Relaxed structures: MgI2 on arsenene

In the stack, the two sheets are strained by up to about 3% to share a cell.

The stack (As8I6Mg3), relaxed in r2SCAN+rVV10:
17
Lattice="7.1635 0 0 -3.5817 6.2037 0 0 0 22.543" pbc="T T F"
As 3.579 0 7
As 1.793 3.102 6.999
As 5.372 3.099 7
As 3.581 6.201 6.998
As 0.004 2.066 8.367
As 3.582 2.067 8.376
As -1.793 5.165 8.373
As 1.786 5.172 8.371
I 2.699 0.17 12.187
I -0.888 2.238 12.193
I 2.7 4.303 12.189
Mg 0.314 0.173 13.885
Mg 3.894 2.245 13.859
Mg 0.311 4.313 13.885
I 5.085 0.169 15.547
I 1.504 2.237 15.546
I -2.079 4.304 15.548
